Relaxed point defects in PICd2 (I-42d)

Each is one defect in a periodic cell, named by the atoms that it adds and removes. Nearby atoms may have rearranged, and its site needn't be the most stable one. Unless it was free, the lattice is the bulk crystal's, which may come from another functional.

One interstitial P atom (Cd24I12P13, charge +2, atomic moments summing to 0.5 μB), relaxed in r2SCAN:
49
Lattice="3.1976 -9.5929 -6.3069 3.1976 9.5929 -6.3069 9.5929 -3.1976 6.3069" pbc="T T T"
P 6.406 -3.094 -9.48
I 9.532 0.075 -9.426
P 6.295 3.233 -9.358
Cd 4.745 -4.032 -7.888
Cd 8.064 -2.151 -7.909
Cd 4.719 2.071 -7.817
I 6.326 -6.187 -6.255
P 9.609 -3.157 -6.284
I 12.805 -0.032 -6.291
I 6.384 0.006 -6.159
P 9.69 3.098 -6.246
I 6.513 6.086 -6.22
P 3.168 3.021 -6.134
Cd 15.086 -4.702 -4.839
Cd 4.586 -1.811 -4.839
Cd 8.557 -4.756 -4.735
Cd 10.633 -1.595 -4.674
Cd 4.252 -7.845 -4.634
Cd 8.617 1.619 -4.591
Cd 4.105 4.68 -4.576
I 12.853 -3.198 -3.192
P 9.513 6.425 -3.162
P 9.589 -6.322 -3.133
P 9.633 -0.018 -3.06
I 12.731 3.081 -3.133
I 6.372 3.186 -3.08
I 6.362 -3.168 -3.023
P 2.73 0.23 -2.653
Cd 2.465 -2.284 -2.369
Cd 8.08 -7.478 -1.555
Cd 11.17 -5.192 -1.602
Cd 4.83 -5.593 -1.483
Cd 7.938 -0.938 -1.539
Cd 8.014 5.341 -1.512
Cd 11.17 0.918 -1.372
Cd 4.766 1.211 -1.446
P 1.987 -0.159 -0.62
P 12.751 -12.498 -0.116
P 12.662 -6.329 0.045
I 9.513 -3.192 0.03
P 6.352 0.067 0.049
I 9.69 3.259 0.015
Cd 7.332 -4.708 1.527
Cd 7.425 1.73 1.545
Cd 11.698 -8.058 1.55
Cd 5.283 -1.507 1.626
Cd 11.423 -1.647 1.66
I 9.537 0.178 3.17
Cd 7.933 -1.937 4.532

One interstitial P atom (Cd24I12P13, charge -2, atomic moments summing to 0.5 μB), relaxed in r2SCAN:
49
Lattice="3.1976 -9.5929 -6.3069 3.1976 9.5929 -6.3069 9.5929 -3.1976 6.3069" pbc="T T T"
Cd 5.711 -1.789 -10.987
P 6.757 -3.267 -9.352
Cd 4.562 -4.135 -8.568
Cd 4.827 2.348 -8.214
Cd 8.121 -1.988 -7.738
P 3.366 -3.024 -6.586
I 6.491 -6.34 -6.384
P 3.441 3.09 -6.351
P 9.549 3.146 -6.37
I 6.52 0.129 -6.337
P 3.347 9.358 -6.348
P 9.63 -3.128 -6.14
I 12.471 0.153 -5.974
Cd 4.209 -7.874 -5.099
Cd 4.171 -1.317 -5.011
Cd 8.583 -4.902 -4.758
Cd 4.371 4.791 -4.821
Cd 8.694 1.607 -4.608
Cd 10.633 -1.599 -4.452
P 3.296 -6.283 -3.436
P 3.188 0.129 -3.27
P 9.47 6.305 -3.269
I 6.393 -9.572 -3.195
P 9.621 -6.54 -3.223
I 6.378 -3.191 -3.248
I 12.918 -3.186 -3.201
I 6.471 3.182 -3.117
P 9.582 0.033 -2.905
Cd 1.689 -1.146 -1.762
Cd 4.84 -5.376 -1.711
I 12.338 -9.731 -1.61
Cd 8.015 -7.49 -1.588
Cd 11.095 -5.343 -1.638
Cd 7.812 -1.081 -1.569
Cd 4.733 1.075 -1.584
Cd 7.878 5.455 -1.566
Cd 10.949 0.903 -0.971
I 9.751 3.596 -0.18
I 3.321 -3.222 -0.126
I 9.54 -3.187 -0.035
P 6.335 0.111 0.014
Cd 11.878 -7.862 1.257
Cd 7.455 -4.846 1.481
Cd 5.384 -1.511 1.578
Cd 7.749 1.426 1.65
Cd 11.599 -1.257 1.79
P 10.187 0.845 1.932
I 9.674 -6.332 3.004
Cd 7.972 -2.746 4.698

One interstitial Cd atom (Cd25I12P12, charge +1, atomic moments summing to 0.6 μB), relaxed in r2SCAN:
49
Lattice="3.1976 -9.5929 -6.3069 3.1976 9.5929 -6.3069 9.5929 -3.1976 6.3069" pbc="T T T"
P 6.378 -0.011 -12.582
P 6.473 -3.285 -9.482
Cd 7.952 -1.997 -7.855
Cd 4.813 2.064 -7.919
Cd 4.927 -4.248 -7.744
I 6.419 -6.427 -6.285
P 3.224 -3.194 -6.308
P 9.499 -3.185 -6.325
I 6.37 0.02 -6.273
I 12.748 -0.001 -6.276
P 3.264 3.244 -6.283
Cd 10.619 -1.614 -4.788
Cd 4.636 4.798 -4.753
Cd 4.218 -7.965 -4.734
Cd 8.519 -4.765 -4.701
Cd 14.994 -4.771 -4.653
Cd 4.244 -1.642 -4.677
Cd 8.626 1.568 -4.744
I 6.383 -9.565 -3.172
P 3.172 -6.373 -3.159
I 12.813 -3.237 -3.171
P 3.181 -0.011 -3.153
P 9.629 -0.04 -3.158
I 6.424 3.129 -3.16
P 9.539 6.396 -3.171
P 9.583 -6.354 -3.134
I 6.394 -3.18 -3.124
Cd 11.337 1.009 -1.732
Cd 7.856 5.445 -1.654
Cd 7.998 -7.441 -1.577
Cd 4.804 -5.374 -1.599
Cd 11.235 -5.36 -1.593
Cd 1.54 -1.009 -1.598
Cd 8.035 -1.048 -1.559
Cd 4.778 1.021 -1.582
I 9.423 3.336 -0.174
P 6.396 -6.394 -0.012
I 3.253 -3.151 -0.045
I 9.62 -3.193 0.009
P 6.406 0.008 -0.03
Cd 11.739 -8.005 1.536
Cd 11.782 -1.688 1.49
Cd 7.399 -4.795 1.58
Cd 5.382 -1.546 1.585
Cd 7.325 1.639 1.564
Cd 11.15 1.577 1.566
I 9.594 -6.376 3.129
I 9.405 -0.118 3.358
Cd 7.859 -2.262 4.841

I in place of one Cd atom (Cd23I13P12, charge -1), loosely relaxed in r2SCAN:
48
Lattice="3.1976 -9.5929 -6.3069 3.1976 9.5929 -6.3069 9.5929 -3.1976 6.3069" pbc="T T T"
P 6.403 -3.152 -9.381
P 6.22 3.531 -9.196
Cd 8.076 -2.088 -7.888
Cd 4.87 -4.316 -7.813
Cd 4.687 2.34 -7.705
I 6.61 -6.327 -6.406
I 6.415 0.068 -6.355
P 3.238 -3.189 -6.324
P 9.633 -3.158 -6.274
I 6.348 6.4 -6.226
Cd 14.957 -4.932 -4.803
Cd 8.618 -4.835 -4.768
Cd 4.329 -1.586 -4.789
Cd 8.593 1.561 -4.761
I 3.486 -7.968 -4.685
Cd 10.781 -1.59 -4.729
Cd 4.187 4.814 -4.649
P 9.49 6.333 -3.277
I 6.433 -3.214 -3.167
P 3.304 -0.028 -3.168
P 9.61 -0.043 -3.173
I 6.422 3.181 -3.233
I 6.56 -9.664 -3.064
P 9.642 -6.402 -3.144
I 12.829 -3.164 -3.111
I 12.686 3.168 -3.147
Cd 1.701 -1.126 -1.658
Cd 8.079 -7.552 -1.594
Cd 11.287 -5.33 -1.638
Cd 7.995 -1.083 -1.614
Cd 4.841 1.099 -1.57
Cd 7.944 5.374 -1.608
Cd 4.866 -5.337 -1.473
Cd 11.102 1.043 -1.529
P 12.71 6.115 -0.219
I 9.685 -9.607 0.017
P 6.492 -6.47 -0.028
I 9.613 -3.234 0.015
P 6.422 -0.031 -0.024
I 9.488 3.169 -0.011
P 12.606 0.036 0.156
Cd 5.282 -1.567 1.546
Cd 11.708 -7.84 1.63
Cd 7.457 -4.851 1.559
Cd 7.418 1.56 1.584
Cd 11.658 -1.649 1.691
I 9.563 -0.036 3.254
Cd 7.935 -2.341 4.601

P in place of one Cd atom (Cd23I12P13, charge +3), loosely relaxed in r2SCAN:
48
Lattice="3.1976 -9.5929 -6.3069 3.1976 9.5929 -6.3069 9.5929 -3.1976 6.3069" pbc="T T T"
P 6.378 0.246 -12.351
P 6.37 2.905 -9.706
I 9.057 0.249 -9.644
P 6.406 -3.268 -9.548
Cd 4.641 -4.12 -8.058
Cd 4.824 1.815 -7.897
Cd 7.796 -2.327 -7.763
P 9.626 -3.151 -6.36
P 3.366 3.197 -6.428
P 3.205 -3.227 -6.276
P 9.449 3.214 -6.312
I 6.358 -0.089 -6.223
I 5.906 -6.651 -6.091
Cd 10.532 -1.477 -4.789
Cd 4.377 4.776 -4.807
P 4.221 -7.998 -4.734
Cd 8.457 1.631 -4.672
Cd 8.747 -4.602 -4.584
Cd 4.122 -1.645 -4.612
Cd 14.81 -4.73 -4.547
I 6.363 -3.232 -3.164
I 12.698 -3.213 -3.157
P 9.625 -6.377 -3.148
P 3.096 0.055 -3.122
P 9.63 0.087 -3.136
I 6.378 3.217 -3.061
P 9.777 6.302 -3.04
Cd 4.823 -5.383 -1.788
Cd 4.923 0.817 -1.693
Cd 11.345 1.09 -1.659
Cd 11.264 -11.488 -1.59
Cd 7.978 -7.182 -1.536
Cd 11.145 -5.353 -1.469
Cd 8.138 -1.013 -1.509
Cd 8.053 5.308 -1.55
Cd 1.661 -0.968 -1.368
I 9.509 -9.566 -0.105
I 3.268 -3.176 -0.066
I 9.623 -3.195 0.034
P 6.468 0.007 0.019
I 9.716 3.247 0.026
Cd 11.635 -8.137 1.367
Cd 5.734 -1.786 1.512
Cd 11.848 -1.548 1.475
Cd 7.495 -4.872 1.566
Cd 7.486 1.663 1.551
I 9.622 0.011 3.077
I 9.744 -6.374 3.157

P in place of one Cd atom (Cd23I12P13, charge +1), relaxed in r2SCAN:
48
Lattice="3.1976 -9.5929 -6.3069 3.1976 9.5929 -6.3069 9.5929 -3.1976 6.3069" pbc="T T T"
P 6.282 2.951 -9.774
P 6.421 -3.178 -9.537
I 9.827 -0.26 -9.278
Cd 4.835 -4.176 -7.906
Cd 8.033 -2.242 -7.91
Cd 4.772 1.893 -7.918
I 6.391 -6.332 -6.35
P 3.297 3.218 -6.409
P 9.587 -3.296 -6.305
P 3.232 -3.214 -6.262
I 6.365 -0.057 -6.312
I 12.702 -0.016 -6.297
P 3.123 -9.186 -6.046
Cd 8.476 1.629 -4.768
Cd 4.318 4.864 -4.843
Cd 8.538 -4.87 -4.714
Cd 10.427 -1.606 -4.737
P 4.261 -8.009 -4.636
Cd 14.863 -4.662 -4.589
Cd 4.105 -1.648 -4.552
I 6.342 -3.244 -3.154
I 12.7 -3.226 -3.151
P 9.564 0.068 -3.166
I 6.396 3.246 -3.161
P 9.59 -6.428 -3.109
P 3.14 0.09 -3.071
Cd 4.804 -5.57 -1.889
Cd 11.275 1.076 -1.672
Cd 11.151 -11.547 -1.606
Cd 7.917 -7.5 -1.625
Cd 8.016 -0.988 -1.552
Cd 4.85 1.103 -1.569
Cd 11.142 -5.415 -1.477
Cd 8.078 5.354 -1.549
Cd 1.676 -0.735 -1.234
P 6.299 -6.394 -0.092
I 3.19 -3.137 -0.097
I 9.625 -3.175 -0.002
P 6.398 -0.007 0.026
I 9.725 3.239 0.034
Cd 11.544 -8.037 1.413
Cd 7.475 -4.834 1.462
Cd 11.829 -1.537 1.535
Cd 5.453 -1.655 1.627
Cd 7.438 1.597 1.597
I 9.653 -6.367 3.13
P 6.53 -3.292 3.167
I 9.64 0.016 3.161

P in place of one Cd atom (Cd23I12P13, charge +2, atomic moments summing to 0.6 μB), loosely relaxed in r2SCAN:
48
Lattice="3.1976 -9.5929 -6.3069 3.1976 9.5929 -6.3069 9.5929 -3.1976 6.3069" pbc="T T T"
P 6.448 -3.2 -9.542
I 9.739 -0.172 -9.348
Cd 4.723 -4.082 -8.011
Cd 8.006 -2.202 -7.894
Cd 4.821 1.867 -7.939
P 3.345 3.209 -6.441
P 9.499 3.186 -6.369
P 9.56 -3.301 -6.316
P 3.209 -3.185 -6.284
I 6.38 -0.071 -6.298
I 12.729 -0.041 -6.275
P 3.135 -9.249 -6.11
I 5.947 -6.601 -6.066
Cd 10.438 -1.612 -4.751
Cd 4.339 4.837 -4.85
P 4.191 -7.965 -4.746
Cd 8.459 1.636 -4.729
Cd 8.627 -4.757 -4.571
Cd 14.892 -4.67 -4.59
Cd 4.144 -1.618 -4.612
P 3.131 -6.622 -3.446
I 6.344 -3.227 -3.152
I 12.7 -3.237 -3.155
P 9.588 0.063 -3.171
P 9.586 -6.449 -3.084
P 3.134 0.086 -3.113
I 6.377 3.229 -3.116
P 9.706 6.314 -3.099
Cd 4.852 -5.491 -1.857
Cd 11.177 -11.472 -1.664
Cd 4.947 0.908 -1.667
Cd 11.315 1.058 -1.695
Cd 7.918 -7.514 -1.592
Cd 11.104 -5.343 -1.47
Cd 8.093 -0.981 -1.504
Cd 8.082 5.305 -1.507
Cd 1.681 -0.848 -1.325
I 3.221 -3.14 -0.084
I 9.621 -3.169 0.03
I 9.736 3.237 0.035
P 6.442 -0.006 0.052
Cd 11.569 -8.009 1.411
Cd 7.441 -4.818 1.491
Cd 11.852 -1.526 1.491
Cd 7.472 1.673 1.552
Cd 5.45 -1.632 1.651
I 9.685 -6.344 3.147
I 9.641 0.045 3.112

Cd in place of one I atom (Cd25I11P12, charge +1), relaxed in r2SCAN:
48
Lattice="3.1976 -9.5929 -6.3069 3.1976 9.5929 -6.3069 9.5929 -3.1976 6.3069" pbc="T T T"
P 6.327 -3.209 -9.488
I 9.555 -0.009 -9.441
Cd 8.061 -2.273 -8.006
Cd 4.797 -4.348 -7.883
Cd 4.786 2.172 -7.915
Cd 5.617 -0.622 -7.107
I 6.403 -6.411 -6.301
P 9.568 -3.2 -6.315
P 3.228 3.161 -6.282
I 6.385 6.401 -6.293
Cd 14.909 -4.81 -4.798
Cd 10.605 -1.53 -4.812
Cd 4.251 -8.005 -4.737
Cd 8.526 -4.792 -4.726
Cd 4.269 4.797 -4.74
Cd 4.097 -1.691 -4.622
Cd 8.789 1.787 -4.551
I 12.713 -3.213 -3.255
P 3.207 -6.406 -3.163
P 9.571 -6.392 -3.156
I 6.367 -3.166 -3.172
I 6.392 3.192 -3.167
P 3.192 0.024 -3.132
P 9.61 -0.019 -3.125
P 9.583 6.401 -3.15
Cd 7.982 -7.446 -1.579
Cd 11.174 -5.363 -1.581
Cd 4.749 -5.316 -1.559
Cd 1.59 -1.053 -1.573
Cd 7.968 -1.034 -1.574
Cd 4.816 1.046 -1.569
Cd 11.227 1.026 -1.552
Cd 7.997 5.343 -1.57
I 9.578 -9.581 -0.014
P 12.792 -6.429 -0.023
P 6.401 -6.34 -0.023
I 9.618 -3.187 -0.016
P 6.394 0.005 0.015
I 9.591 3.172 -0.029
Cd 7.466 -4.724 1.539
Cd 11.699 -8.017 1.575
Cd 5.351 -1.586 1.591
Cd 11.712 -1.614 1.579
Cd 7.43 1.615 1.578
I 9.591 -6.396 3.143
I 9.587 0.002 3.139
Cd 7.997 -2.154 4.715
P 9.589 -3.189 6.297

Cd in place of one I atom (Cd25I11P12, charge +3), relaxed in r2SCAN:
48
Lattice="3.1976 -9.5929 -6.3069 3.1976 9.5929 -6.3069 9.5929 -3.1976 6.3069" pbc="T T T"
I 9.486 -0.038 -9.37
P 6.282 -3.273 -9.332
Cd 4.471 -1.847 -8.219
Cd 8.178 -2.375 -8.008
Cd 4.744 2.715 -7.999
Cd 4.865 -4.895 -7.816
P 3.356 -3.283 -6.404
P 3.254 -9.569 -6.277
P 9.658 -3.199 -6.256
I 6.513 -6.536 -6.163
P 3.17 3.337 -6.248
Cd 15.139 -5.03 -4.984
Cd 10.473 -1.341 -4.884
Cd 4.413 4.857 -4.747
Cd 4.196 -8.005 -4.622
Cd 8.626 -4.749 -4.636
Cd 4.111 -1.882 -4.487
Cd 8.727 1.942 -4.506
P 3.309 -6.176 -3.22
I 6.473 -3.119 -3.161
P 3.282 0.013 -3.2
P 9.541 -6.452 -3.108
I 12.867 -2.859 -3.129
P 9.585 0.116 -3.125
I 6.348 3.299 -3.082
Cd 7.873 -7.464 -1.576
Cd 8.006 -0.977 -1.571
Cd 1.651 -0.92 -1.597
Cd 4.88 0.994 -1.589
Cd 4.815 -5.149 -1.54
Cd 11.173 1.162 -1.541
Cd 8.092 5.364 -1.512
Cd 10.957 -5.522 -1.346
I 9.606 -9.531 -0.03
P 6.391 -6.262 -0.007
I 9.689 -3.192 -0.024
P 6.427 -0.004 0.038
I 3.186 -3.1 0.062
I 9.595 3.22 0.08
Cd 7.496 -4.661 1.536
Cd 11.831 -1.659 1.473
Cd 11.543 -7.959 1.551
Cd 5.372 -1.555 1.639
Cd 7.427 1.594 1.62
I 9.625 -6.306 3.135
I 9.603 -0.122 3.092
P 6.414 -3.168 3.18
Cd 8.005 -2.198 4.777

Cd in place of one I atom (Cd25I11P12, charge -1), relaxed in r2SCAN:
48
Lattice="3.1976 -9.5929 -6.3069 3.1976 9.5929 -6.3069 9.5929 -3.1976 6.3069" pbc="T T T"
P 6.189 -3.175 -9.494
I 9.537 -0.067 -9.388
P 6.439 3.174 -9.307
Cd 4.607 -4.286 -7.932
Cd 7.713 -2.398 -7.724
Cd 5.713 2.302 -7.007
P 3.339 3.129 -6.478
I 6.338 -6.436 -6.356
P 3.216 -9.567 -6.283
P 9.555 -3.245 -6.324
I 12.752 -0.075 -6.269
I 6.386 6.406 -6.287
Cd 6.335 -0.371 -6.17
Cd 8.036 1.756 -5.153
Cd 4.199 -1.739 -4.91
Cd 8.541 -4.897 -4.78
Cd 10.432 -1.537 -4.752
Cd 3.959 4.813 -4.778
Cd 14.765 -4.686 -4.728
Cd 4.231 -7.999 -4.631
P 9.421 0.275 -3.401
P 3.224 -0.096 -3.258
P 9.564 -6.493 -3.2
I 6.467 -3.154 -3.227
I 12.635 -3.198 -3.175
I 6.233 3.347 -3.052
Cd 11.287 0.843 -1.829
Cd 5.069 -5.307 -1.731
Cd 8.03 -0.887 -1.705
Cd 4.789 1.001 -1.665
Cd 7.988 -7.523 -1.588
Cd 11.13 -5.347 -1.646
Cd 1.634 -1.027 -1.56
Cd 8.003 5.368 -1.601
I 9.63 -3.122 -0.093
P 6.38 -0.032 -0.064
I 9.597 3.16 -0.075
P 12.566 -6.567 -0.011
P 6.521 -6.325 0.004
Cd 5.319 -1.609 1.541
Cd 11.884 -1.631 1.453
Cd 7.447 1.589 1.475
Cd 7.502 -4.722 1.579
Cd 11.684 -8.117 1.712
I 9.594 -0.073 3.034
I 9.603 -6.362 3.183
P 6.415 -3.151 3.155
Cd 8.014 -2.123 4.751

Cd in place of one I atom (Cd25I11P12, charge -3), loosely relaxed in r2SCAN:
48
Lattice="3.1976 -9.5929 -6.3069 3.1976 9.5929 -6.3069 9.5929 -3.1976 6.3069" pbc="T T T"
P 6.552 -3.043 -9.201
P 6.333 3.182 -9.195
Cd 4.766 -3.952 -7.755
Cd 7.983 -1.934 -7.277
Cd 5.479 2.292 -6.867
I 6.285 -6.43 -6.328
P 9.769 -3.401 -6.312
I 12.751 -0.087 -6.275
P 15.896 -3.162 -6.173
Cd 6.269 -0.197 -6.228
Cd 8.387 1.324 -5.511
Cd 4.061 -1.286 -5.225
Cd 8.541 -4.949 -4.837
Cd 10.581 -1.745 -4.659
Cd 4.131 -7.936 -4.57
Cd 3.854 4.891 -4.611
Cd 14.961 -4.73 -4.473
P 9.542 0.15 -3.425
I 6.467 -9.602 -3.267
P 9.61 -6.557 -3.297
I 6.468 -3.205 -3.305
P 3.079 -0.08 -3.185
I 6.28 3.241 -3.103
I 12.796 3.248 -3.084
I 12.763 -3.217 -3.014
Cd 8.033 -0.979 -1.811
Cd 8.042 -7.537 -1.667
Cd 11.126 -5.426 -1.709
Cd 5.062 -5.336 -1.743
Cd 11.177 0.932 -1.727
Cd 4.789 0.989 -1.734
Cd 8.032 5.229 -1.724
Cd 1.565 -0.932 -1.435
P 6.409 -0.074 -0.155
P 6.586 -6.353 -0.066
I 9.643 -3.133 -0.108
P 12.515 -6.482 0.048
I 3.197 -3.178 0
P 12.784 0.093 -0.032
I 9.691 3.165 0.039
Cd 7.518 1.504 1.407
Cd 7.588 -4.771 1.528
Cd 5.342 -1.632 1.474
Cd 11.823 -1.498 1.614
Cd 11.77 -8.085 1.742
P 6.438 -3.205 3.078
I 9.538 -0.025 3.173
Cd 7.921 -2.181 4.789

Cd in place of one I atom (Cd25I11P12, charge +2, atomic moments summing to 0.4 μB), relaxed in r2SCAN:
48
Lattice="3.1976 -9.5929 -6.3069 3.1976 9.5929 -6.3069 9.5929 -3.1976 6.3069" pbc="T T T"
P 6.275 -3.22 -9.403
I 9.531 -0.016 -9.399
Cd 8.109 -2.297 -7.985
Cd 4.705 2.49 -8.004
Cd 4.782 -4.654 -7.904
Cd 5.154 -1.443 -7.506
P 3.282 -3.216 -6.415
P 3.214 -9.592 -6.293
I 6.434 -6.452 -6.258
P 9.623 -3.187 -6.284
I 6.381 6.434 -6.264
P 3.191 3.258 -6.246
Cd 14.941 -4.876 -4.847
Cd 10.553 -1.42 -4.839
Cd 4.242 -8.019 -4.697
Cd 8.579 -4.77 -4.698
Cd 4.346 4.847 -4.718
Cd 4.142 -1.777 -4.551
Cd 8.767 1.876 -4.524
P 3.262 -6.31 -3.199
I 6.417 -3.151 -3.169
P 3.218 0.003 -3.159
P 9.556 -6.415 -3.142
I 12.817 -3.15 -3.139
P 9.601 0.057 -3.115
I 6.374 3.243 -3.119
Cd 7.947 -7.442 -1.564
Cd 11.131 -5.365 -1.572
Cd 1.601 -1.019 -1.583
Cd 7.981 -0.998 -1.573
Cd 4.829 1.024 -1.583
Cd 8.04 5.365 -1.553
Cd 4.777 -5.247 -1.548
Cd 11.188 1.11 -1.523
I 9.614 -9.541 0.001
P 6.405 -6.29 -0.01
I 9.648 -3.182 -0.046
P 6.39 -0.005 0.02
I 9.575 3.205 0.018
Cd 7.499 -4.68 1.536
Cd 11.768 -1.664 1.514
Cd 11.679 -7.95 1.558
Cd 5.349 -1.573 1.619
Cd 7.406 1.609 1.579
I 9.615 -6.357 3.131
I 9.576 -0.077 3.092
P 6.41 -3.173 3.169
Cd 7.998 -2.164 4.76

Cd in place of one I atom (Cd25I11P12, charge -2, atomic moments summing to 0.4 μB), relaxed in r2SCAN:
48
Lattice="3.1976 -9.5929 -6.3069 3.1976 9.5929 -6.3069 9.5929 -3.1976 6.3069" pbc="T T T"
P 6.354 0.032 -12.494
P 6.338 -3.175 -9.407
P 6.435 3.191 -9.231
Cd 4.677 -4.164 -7.856
Cd 7.821 -2.151 -7.641
Cd 5.694 2.317 -6.906
P 3.296 3.119 -6.456
P 9.639 -3.305 -6.361
I 6.327 -6.433 -6.304
I 12.771 -0.066 -6.255
I 6.411 6.401 -6.273
Cd 6.379 -0.328 -6.194
Cd 8.092 1.723 -5.219
Cd 4.196 -1.49 -5.023
Cd 8.579 -4.894 -4.8
Cd 10.437 -1.587 -4.77
Cd 3.897 4.785 -4.75
Cd 4.206 -7.975 -4.573
Cd 14.813 -4.732 -4.605
P 9.45 0.253 -3.43
I 6.491 -3.149 -3.273
I 6.446 -9.632 -3.168
P 9.595 -6.494 -3.215
P 3.142 -0.1 -3.168
I 12.669 -3.21 -3.121
I 12.819 3.228 -3.08
I 6.244 3.32 -3.02
Cd 8.023 -0.898 -1.756
Cd 11.255 0.854 -1.805
Cd 5.101 -5.269 -1.721
Cd 8.021 -7.52 -1.601
Cd 11.154 -5.378 -1.638
Cd 4.769 0.999 -1.646
Cd 8.07 5.31 -1.622
Cd 1.588 -0.988 -1.451
I 9.649 -3.116 -0.098
P 6.404 -0.041 -0.08
P 6.569 -6.31 -0.007
I 9.66 3.113 -0.034
P 12.587 -6.512 0.05
Cd 5.364 -1.631 1.53
Cd 11.887 -1.608 1.536
Cd 7.471 1.567 1.474
Cd 7.595 -4.729 1.569
Cd 11.749 -8.099 1.743
P 6.469 -3.177 3.142
I 9.592 -0.033 3.109
Cd 8.01 -2.125 4.783

Cd in place of one P atom (Cd25I12P11, charge +1), relaxed in r2SCAN:
48
Lattice="3.1976 -9.5929 -6.3069 3.1976 9.5929 -6.3069 9.5929 -3.1976 6.3069" pbc="T T T"
Cd 5.638 -1.159 -10.235
P 6.486 -3.248 -9.277
I 9.732 -0.169 -9.301
P 6.4 3.226 -9.328
Cd 4.813 -4.265 -7.77
Cd 4.722 2.323 -7.782
Cd 8.017 -2.256 -7.618
Cd 15.619 -2.914 -6.254
I 13.247 -0.564 -6.28
P 9.485 3.131 -6.326
I 6.149 -6.588 -6.169
P 9.726 -3.244 -6.182
I 6.349 -0.016 -6.248
Cd 4.159 -1.633 -4.703
Cd 8.472 1.545 -4.716
Cd 4.361 4.939 -4.721
Cd 8.559 -4.774 -4.638
Cd 10.734 -1.609 -4.627
Cd 4.296 -8.315 -4.045
P 9.429 6.315 -3.359
P 9.583 -6.457 -3.151
I 6.359 -3.189 -3.163
P 3.119 0.021 -3.185
P 9.646 0.038 -3.145
I 6.353 3.216 -3.124
I 12.726 -3.177 -2.849
Cd 7.822 -7.312 -1.705
Cd 7.969 -1.007 -1.658
Cd 11.076 -5.407 -1.484
Cd 4.63 1.1 -1.537
Cd 11.074 1.227 -1.505
Cd 8.052 5.309 -1.543
Cd 4.709 -5.189 -1.445
I 3.031 -3.03 -0.135
P 6.349 0.041 -0.107
P 12.735 -6.434 0.025
I 9.546 -3.189 0.002
P 12.742 0.233 0.033
I 9.683 3.372 0.095
Cd 5.299 -1.679 1.317
Cd 7.39 1.649 1.45
Cd 11.842 -8.17 1.503
Cd 7.424 -4.872 1.475
Cd 11.913 -1.522 1.498
I 9.549 -6.45 3.02
I 9.625 0.185 2.951
Cd 8.136 -2.093 3.927
Cd 10.543 -3.856 4.08

Cd in place of one P atom (Cd25I12P11, charge +3), relaxed in r2SCAN:
48
Lattice="3.1976 -9.5929 -6.3069 3.1976 9.5929 -6.3069 9.5929 -3.1976 6.3069" pbc="T T T"
P 6.378 -3.067 -9.612
P 6.285 3.045 -9.565
I 9.743 -0.113 -9.417
Cd 4.768 -4.087 -8.016
Cd 7.914 -2.178 -7.902
Cd 4.818 2.01 -7.755
I 6.472 -6.337 -6.387
P 9.553 -3.178 -6.369
P 3.269 -3.137 -6.304
I 6.441 -0.009 -6.329
P 9.451 3.205 -6.348
I 6.337 6.339 -6.287
Cd 15.134 -2.028 -5.116
Cd 4.306 -1.474 -4.776
Cd 10.433 -1.497 -4.815
Cd 14.51 -4.818 -4.688
Cd 8.599 -4.712 -4.696
Cd 8.433 1.706 -4.664
Cd 4.131 4.763 -4.746
Cd 5.192 -7.511 -4.182
P 9.574 -6.37 -3.151
I 6.308 -3.227 -3.157
P 3.185 0.09 -3.175
P 9.498 0.057 -3.172
I 12.761 3.033 -3.239
I 12.612 -3.128 -3.11
I 6.272 3.227 -3.126
P 9.69 6.247 -3.063
Cd 2.004 -1.75 -2.126
Cd 4.679 -5.28 -1.61
Cd 7.971 -1.079 -1.6
Cd 11.166 0.896 -1.585
Cd 7.935 5.3 -1.593
Cd 7.961 -7.303 -1.55
Cd 11.135 -5.424 -1.499
Cd 4.803 0.959 -1.527
I 9.535 -9.516 -0.016
I 9.547 -3.226 -0.005
P 12.761 -0.067 0.003
P 6.427 -0.035 0.023
I 9.57 3.183 -0.031
Cd 11.807 -8.026 1.431
Cd 7.413 -4.793 1.458
Cd 11.58 -1.627 1.532
Cd 7.392 1.593 1.609
Cd 5.636 -1.668 1.656
I 9.577 -0.047 3.271
Cd 7.958 -2.069 4.771

Cd in place of one P atom (Cd25I12P11, charge +5), relaxed in r2SCAN:
48
Lattice="3.1976 -9.5929 -6.3069 3.1976 9.5929 -6.3069 9.5929 -3.1976 6.3069" pbc="T T T"
P 6.421 -3.208 -9.51
I 9.77 -0.17 -9.434
P 6.453 3.158 -9.358
Cd 7.927 -2.087 -7.928
Cd 4.987 -4.238 -7.762
Cd 5.165 2.222 -7.355
P 9.489 -3.253 -6.429
P 9.486 3.17 -6.364
I 6.481 -6.447 -6.31
P 3.386 -3.063 -6.301
I 6.537 -0.021 -6.265
I 6.224 6.363 -6.26
Cd 10.259 -1.56 -4.885
Cd 4.31 -1.353 -4.753
Cd 8.595 -4.762 -4.705
Cd 2.573 -4.597 -4.624
Cd 8.488 1.724 -4.624
Cd 4.125 4.601 -4.608
Cd 14.128 -5.51 -4.42
Cd 14.126 -1.146 -4.211
Cd 5.142 -7.606 -4.134
I 12.613 -3.294 -3.305
I 12.805 3.002 -3.321
P 9.631 -6.423 -3.198
I 6.356 -3.17 -3.218
P 9.609 0.056 -3.203
P 9.619 6.159 -3.234
P 3.148 0.143 -3.146
I 6.331 3.181 -3.132
Cd 1.971 -1.715 -2.151
Cd 7.884 -7.233 -1.701
Cd 11.299 0.905 -1.659
Cd 8.043 -1.012 -1.631
Cd 4.857 0.954 -1.575
Cd 7.95 5.347 -1.616
Cd 11.083 -5.64 -1.396
Cd 4.881 -4.945 -1.439
I 9.455 3.04 -0.213
I 9.665 -9.632 -0.148
I 9.603 -3.276 -0.113
P 6.401 -0.144 -0.027
P 12.766 -0.089 0.012
Cd 7.554 -4.825 1.36
Cd 5.425 -1.862 1.419
Cd 11.581 -1.73 1.432
Cd 7.326 1.521 1.513
I 9.702 0.117 3.102
Cd 7.696 -1.584 3.968
